Relaxed structures from a DFT study of the etch step (*Si)SiHCl2 + H2O(g) → *SiH + SiHCl2(OH)(g) (H2O breaking the last Si-Si back bond) on Si(111), with one H on each top Si atom

They can include metastable forms, forms that only their symmetry keeps from distorting, and reference structures, such as a clean host or a free molecule. Many lattices were held, and may come from another functional. Learned potentials proposed many of the starting structures, and made any amorphous part.

A slab (2 Cl, 18 H and 55 Si atoms), relaxed in r2SCAN+rVV10 with the first 27 atoms held:
75
Lattice="11.531 0 0 -5.7655 9.9861 0 0 0 25" pbc="T T F"
H 1.922 1.11 6
H 5.765 1.11 6
H 9.609 1.11 6
H 0 4.438 6
H 3.844 4.438 6
H 7.687 4.438 6
H -1.922 7.767 6
H 1.922 7.767 6
H 5.766 7.767 6
Si 1.922 1.11 7.496
Si 5.765 1.11 7.496
Si 9.609 1.11 7.496
Si 0 4.438 7.496
Si 3.844 4.438 7.496
Si 7.687 4.438 7.496
Si -1.922 7.767 7.496
Si 1.922 7.767 7.496
Si 5.766 7.767 7.496
Si 0 0 8.28
Si 3.844 0 8.28
Si 7.687 0 8.28
Si -1.922 3.329 8.28
Si 1.922 3.329 8.28
Si 5.766 3.329 8.28
Si -3.844 6.657 8.28
Si 0 6.657 8.28
Si 3.844 6.657 8.28
Si 3.846 0 10.626
Si 7.686 -0.001 10.627
Si 11.529 0 10.625
Si -1.922 3.329 10.624
Si 1.923 3.33 10.631
Si 5.767 3.334 10.629
Si 0.004 6.655 10.628
Si 3.842 6.655 10.634
Si 7.681 6.662 10.627
Si 0 2.22 11.407
Si 3.845 2.22 11.41
Si 7.688 2.218 11.409
Si 1.924 5.545 11.436
Si 5.765 5.549 11.43
Si -1.926 5.551 11.396
Si -3.843 8.882 11.409
Si 0.002 8.874 11.413
Si 3.844 8.877 11.41
Si -1.927 5.556 13.736
Si -0.003 2.221 13.755
Si 3.85 2.22 13.762
Si 7.692 2.221 13.754
Si 1.914 5.546 13.8
Si 5.776 5.557 13.791
Si -3.839 8.888 13.758
Si 0.005 8.874 13.764
Si 3.845 8.876 13.759
Si 1.923 1.121 14.525
Si 5.775 1.107 14.519
Si 9.611 1.108 14.52
Si -0.028 4.435 14.519
Si 3.851 4.439 14.545
Si 7.704 4.436 14.523
Si -1.922 7.769 14.518
Si 1.928 7.773 14.541
Si 5.773 7.788 14.529
H 1.922 1.124 16.021
H 5.79 1.101 16.014
H 9.611 1.112 16.015
H -0.109 4.424 16.006
H 7.747 4.418 16.016
H -1.922 7.754 16.013
H 1.932 7.787 16.035
H 5.778 7.838 16.019
Si 3.928 4.218 16.888
H 4.24 2.832 17.298
Cl 5.364 5.422 17.731
Cl 2.137 4.704 17.764

A slab (2 Cl, 20 H, 1 O and 55 Si atoms), relaxed in r2SCAN+rVV10 with the first 27 atoms held:
78
Lattice="11.531 0 0 -5.7655 9.9861 0 0 0 27.5" pbc="T T F"
H 1.922 1.11 6
H 5.765 1.11 6
H 9.609 1.11 6
H 0 4.438 6
H 3.844 4.438 6
H 7.687 4.438 6
H -1.922 7.767 6
H 1.922 7.767 6
H 5.766 7.767 6
Si 1.922 1.11 7.496
Si 5.765 1.11 7.496
Si 9.609 1.11 7.496
Si 0 4.438 7.496
Si 3.844 4.438 7.496
Si 7.687 4.438 7.496
Si -1.922 7.767 7.496
Si 1.922 7.767 7.496
Si 5.766 7.767 7.496
Si 0 0 8.28
Si 3.844 0 8.28
Si 7.687 0 8.28
Si -1.922 3.329 8.28
Si 1.922 3.329 8.28
Si 5.766 3.329 8.28
Si -3.844 6.657 8.28
Si 0 6.657 8.28
Si 3.844 6.657 8.28
Si 0 0 10.626
Si 3.839 0.001 10.623
Si -1.922 3.328 10.628
Si 1.923 3.328 10.631
Si 5.767 3.332 10.633
Si 0.001 6.651 10.623
Si 3.85 6.655 10.633
Si 7.687 6.656 10.632
Si 1.92 9.984 10.621
Si 0.001 2.218 11.413
Si 3.847 2.219 11.417
Si 7.688 2.214 11.406
Si -1.92 5.546 11.412
Si 1.926 5.548 11.417
Si 5.77 5.548 11.442
Si -3.844 8.876 11.412
Si -0.005 8.872 11.386
Si 3.842 8.877 11.406
Si -0.016 8.868 13.721
Si 0.001 2.219 13.764
Si 3.849 2.209 13.773
Si 7.688 2.212 13.751
Si -1.919 5.55 13.76
Si 1.917 5.558 13.772
Si 5.788 5.558 13.811
Si -3.841 8.874 13.761
Si 3.838 8.879 13.751
Si 1.92 1.105 14.525
Si 5.776 1.085 14.509
Si 9.609 1.107 14.518
Si -0.002 4.437 14.527
Si 3.847 4.44 14.521
Si 7.713 4.419 14.533
Si -1.921 7.766 14.53
Si 1.905 7.788 14.508
Si 5.761 7.792 14.536
H 5.788 1.021 15.999
H 1.918 1.096 16.021
H 9.604 1.104 16.014
H -0.007 4.439 16.023
H 7.788 4.359 16.016
H -1.893 7.782 16.021
H 1.852 7.836 15.996
H 5.744 7.862 16.022
Si 3.722 4.363 16.854
H 2.551 3.618 17.366
O 7.409 6.395 17.623
Cl 5.385 3.449 17.674
H 6.907 5.577 17.726
Cl 3.635 6.245 17.683
H 6.866 7.055 18.066

A slab (2 Cl, 20 H, 1 O and 55 Si atoms), relaxed in r2SCAN+rVV10 with the first 27 atoms held:
78
Lattice="11.531 0 0 -5.7655 9.9861 0 0 0 27.5" pbc="T T F"
H 1.922 1.11 6
H 5.765 1.11 6
H 9.609 1.11 6
H 0 4.438 6
H 3.844 4.438 6
H 7.687 4.438 6
H -1.922 7.767 6
H 1.922 7.767 6
H 5.766 7.767 6
Si 1.922 1.11 7.496
Si 5.765 1.11 7.496
Si 9.609 1.11 7.496
Si 0 4.438 7.496
Si 3.844 4.438 7.496
Si 7.687 4.438 7.496
Si -1.922 7.767 7.496
Si 1.922 7.767 7.496
Si 5.766 7.767 7.496
Si 0 0 8.28
Si 3.844 0 8.28
Si 7.687 0 8.28
Si -1.922 3.329 8.28
Si 1.922 3.329 8.28
Si 5.766 3.329 8.28
Si -3.844 6.657 8.28
Si 0 6.657 8.28
Si 3.844 6.657 8.28
Si 0 -0.001 10.626
Si 7.687 0.001 10.628
Si -1.923 3.328 10.628
Si 1.922 3.33 10.629
Si 5.766 3.33 10.629
Si 0.001 6.655 10.63
Si 3.842 6.655 10.631
Si 7.685 6.655 10.628
Si -1.921 9.983 10.623
Si 0 2.218 11.41
Si 3.844 2.215 11.403
Si 7.687 2.219 11.415
Si -1.923 5.547 11.412
Si 1.923 5.547 11.427
Si 5.765 5.549 11.421
Si -3.842 8.876 11.406
Si 0.001 8.875 11.409
Si 3.844 8.875 11.411
Si 3.844 2.211 13.747
Si 0.001 2.217 13.759
Si 7.685 2.22 13.766
Si -1.925 5.546 13.761
Si 1.922 5.544 13.785
Si 5.766 5.549 13.776
Si -3.838 8.878 13.753
Si -0.001 8.878 13.757
Si 3.847 8.877 13.761
Si 1.924 1.108 14.519
Si 5.764 1.108 14.522
Si 9.61 1.11 14.52
Si -0.008 4.432 14.526
Si 3.849 4.422 14.518
Si 7.688 4.438 14.532
Si -1.919 7.766 14.52
Si 1.922 7.773 14.522
Si 5.774 7.774 14.521
H 1.929 1.106 16.014
H 5.755 1.107 16.017
H 9.614 1.107 16.016
H -0.031 4.415 16.021
H 3.867 4.355 16.008
H 7.69 4.438 16.027
H -1.919 7.769 16.016
H 1.907 7.811 16.019
H 5.801 7.807 16.014
H 1.794 5.397 17.392
O 4.112 6.494 17.707
H 4.14 7.452 17.778
Si 2.85 5.708 18.362
Cl 3.55 3.955 19.115
Cl 2.023 6.84 19.846

A slab (2 Cl, 20 H, 1 O and 55 Si atoms), relaxed in r2SCAN+rVV10 with the first 27 atoms held:
78
Lattice="11.531 0 0 -5.7655 9.9861 0 0 0 27.5" pbc="T T F"
H 1.922 1.11 6
H 5.765 1.11 6
H 9.609 1.11 6
H 0 4.438 6
H 3.844 4.438 6
H 7.687 4.438 6
H -1.922 7.767 6
H 1.922 7.767 6
H 5.766 7.767 6
Si 1.922 1.11 7.496
Si 5.765 1.11 7.496
Si 9.609 1.11 7.496
Si 0 4.438 7.496
Si 3.844 4.438 7.496
Si 7.687 4.438 7.496
Si -1.922 7.767 7.496
Si 1.922 7.767 7.496
Si 5.766 7.767 7.496
Si 0 0 8.28
Si 3.844 0 8.28
Si 7.687 0 8.28
Si -1.922 3.329 8.28
Si 1.922 3.329 8.28
Si 5.766 3.329 8.28
Si -3.844 6.657 8.28
Si 0 6.657 8.28
Si 3.844 6.657 8.28
Si 0 0 10.625
Si 3.845 0.002 10.623
Si 7.686 -0.001 10.621
Si -1.921 3.328 10.628
Si 1.921 3.33 10.632
Si 5.765 3.331 10.632
Si 0.001 6.654 10.631
Si 3.845 6.656 10.632
Si 7.688 6.654 10.625
Si 0.001 2.219 11.417
Si 3.843 2.219 11.418
Si 7.687 2.216 11.406
Si -1.923 5.546 11.416
Si 1.925 5.546 11.429
Si 5.769 5.55 11.427
Si -3.84 8.873 11.395
Si 0 8.876 11.402
Si 3.841 8.878 11.404
Si -3.834 8.869 13.734
Si -0.008 8.872 13.746
Si 3.841 8.878 13.748
Si 0.002 2.215 13.769
Si 3.841 2.208 13.774
Si 7.688 2.215 13.751
Si -1.923 5.548 13.766
Si 1.91 5.555 13.791
Si 5.782 5.559 13.787
Si 1.917 1.086 14.519
Si 5.773 1.1 14.518
Si 9.607 1.106 14.518
Si -0.01 4.432 14.537
Si 3.848 4.441 14.518
Si 7.698 4.423 14.533
Si -1.922 7.766 14.527
Si 1.917 7.784 14.525
Si 5.771 7.794 14.512
H 1.908 1.021 16.007
H 5.78 1.087 16.014
H 9.601 1.099 16.013
H -0.037 4.441 16.03
H 7.716 4.374 16.023
H -1.904 7.792 16.018
H 1.896 7.813 16.018
H 5.775 7.889 15.994
Si 4.033 4.35 16.845
H 5.282 3.698 17.3
O 7.484 6.666 17.504
Cl 2.475 3.334 17.713
Cl 4.053 6.237 17.699
H 6.554 6.61 17.759
H -3.57 6.235 18.221

A slab (2 Cl, 20 H, 1 O and 55 Si atoms), relaxed in r2SCAN+rVV10 with the first 27 atoms held:
78
Lattice="11.531 0 0 -5.7655 9.9861 0 0 0 27.5" pbc="T T F"
H 1.922 1.11 6
H 5.765 1.11 6
H 9.609 1.11 6
H 0 4.438 6
H 3.844 4.438 6
H 7.687 4.438 6
H -1.922 7.767 6
H 1.922 7.767 6
H 5.766 7.767 6
Si 1.922 1.11 7.496
Si 5.765 1.11 7.496
Si 9.609 1.11 7.496
Si 0 4.438 7.496
Si 3.844 4.438 7.496
Si 7.687 4.438 7.496
Si -1.922 7.767 7.496
Si 1.922 7.767 7.496
Si 5.766 7.767 7.496
Si 0 0 8.28
Si 3.844 0 8.28
Si 7.687 0 8.28
Si -1.922 3.329 8.28
Si 1.922 3.329 8.28
Si 5.766 3.329 8.28
Si -3.844 6.657 8.28
Si 0 6.657 8.28
Si 3.844 6.657 8.28
Si 3.845 0 10.629
Si 7.69 0.001 10.631
Si 11.529 -0.001 10.627
Si 1.923 3.329 10.626
Si 5.767 3.326 10.633
Si 9.608 3.326 10.627
Si 0.006 6.66 10.623
Si 3.846 6.658 10.632
Si 7.684 6.658 10.622
Si 0.003 2.219 11.409
Si 3.842 2.22 11.417
Si 7.689 2.217 11.429
Si 1.925 5.545 11.415
Si 5.767 5.545 11.418
Si -1.919 5.552 11.385
Si -3.844 8.875 11.405
Si 0.004 8.876 11.411
Si 3.844 8.876 11.425
Si -1.918 5.556 13.72
Si 0.003 2.223 13.755
Si 3.841 2.205 13.77
Si 7.69 2.216 13.788
Si 5.776 5.548 13.773
Si 1.917 5.552 13.768
Si -3.842 8.872 13.751
Si 0.005 8.872 13.759
Si 3.844 8.875 13.781
Si 1.914 1.099 14.524
Si 5.762 1.097 14.529
Si 9.624 1.112 14.531
Si -0.016 4.444 14.508
Si 3.845 4.432 14.519
Si 7.714 4.446 14.517
Si -1.919 7.763 14.51
Si 1.921 7.766 14.542
Si 5.772 7.769 14.53
H 1.911 1.066 16.016
H 5.71 1.076 16.017
H 9.682 1.134 16.023
H -0.086 4.468 15.997
H 7.783 4.485 16.006
H -1.923 7.746 16.005
H 1.908 7.743 16.033
H 5.79 7.774 16.025
Si 3.855 4.583 16.853
H 3.89 5.98 17.339
O 7.723 0.123 17.635
H 8.007 1.043 17.624
Cl 5.502 3.648 17.672
Cl 2.192 3.703 17.68
H 6.851 0.152 18.042

A slab (2 Cl, 20 H, 1 O and 55 Si atoms), relaxed in r2SCAN+rVV10 with the first 27 atoms held:
78
Lattice="11.531 0 0 -5.7655 9.9861 0 0 0 27.5" pbc="T T F"
H 1.922 1.11 6
H 5.765 1.11 6
H 9.609 1.11 6
H 0 4.438 6
H 3.844 4.438 6
H 7.687 4.438 6
H -1.922 7.767 6
H 1.922 7.767 6
H 5.766 7.767 6
Si 1.922 1.11 7.496
Si 5.765 1.11 7.496
Si 9.609 1.11 7.496
Si 0 4.438 7.496
Si 3.844 4.438 7.496
Si 7.687 4.438 7.496
Si -1.922 7.767 7.496
Si 1.922 7.767 7.496
Si 5.766 7.767 7.496
Si 0 0 8.28
Si 3.844 0 8.28
Si 7.687 0 8.28
Si -1.922 3.329 8.28
Si 1.922 3.329 8.28
Si 5.766 3.329 8.28
Si -3.844 6.657 8.28
Si 0 6.657 8.28
Si 3.844 6.657 8.28
Si 0 0 10.626
Si 3.84 0.002 10.623
Si -1.922 3.327 10.627
Si 1.924 3.329 10.631
Si 5.767 3.333 10.633
Si 0 6.651 10.623
Si 3.848 6.656 10.632
Si 7.686 6.656 10.631
Si 1.92 9.985 10.622
Si 0.002 2.219 11.413
Si 3.847 2.22 11.418
Si 7.688 2.216 11.408
Si -1.922 5.546 11.413
Si 1.926 5.548 11.416
Si 5.768 5.549 11.441
Si -3.843 8.877 11.41
Si -0.005 8.872 11.386
Si 3.842 8.878 11.406
Si -0.014 8.867 13.721
Si 0.003 2.218 13.764
Si 3.851 2.209 13.774
Si 7.689 2.213 13.754
Si -1.92 5.55 13.761
Si 1.918 5.556 13.771
Si 5.787 5.56 13.809
Si -3.838 8.877 13.757
Si 3.839 8.879 13.752
Si 1.922 1.106 14.527
Si 5.777 1.083 14.51
Si 9.61 1.108 14.518
Si -0.001 4.437 14.525
Si 3.849 4.44 14.522
Si 7.71 4.421 14.537
Si -1.921 7.766 14.527
Si 1.906 7.786 14.508
Si 5.765 7.796 14.532
H 5.791 1.014 15.998
H 1.92 1.1 16.022
H 9.605 1.104 16.014
H -0.006 4.438 16.02
H 7.762 4.38 16.024
H -1.899 7.781 16.019
H 1.855 7.83 15.997
H 5.758 7.878 16.017
Si 3.704 4.36 16.853
H 2.479 3.693 17.346
Cl 5.296 3.359 17.691
Cl 3.695 6.253 17.682
O 7.226 6.453 17.745
H 6.27 6.571 17.794
H 7.363 5.573 18.11

A free molecule (2 Cl, 2 H, 1 O and 1 Si atoms), relaxed in r2SCAN+rVV10:
6
pbc="F F F"
Si -0.345 -0.135 0.056
H -1.76 0.061 -0.261
Cl 0.261 -1.977 -0.579
Cl -0.073 -0.063 2.076
O 0.481 1.042 -0.69
H 1.437 1.073 -0.602
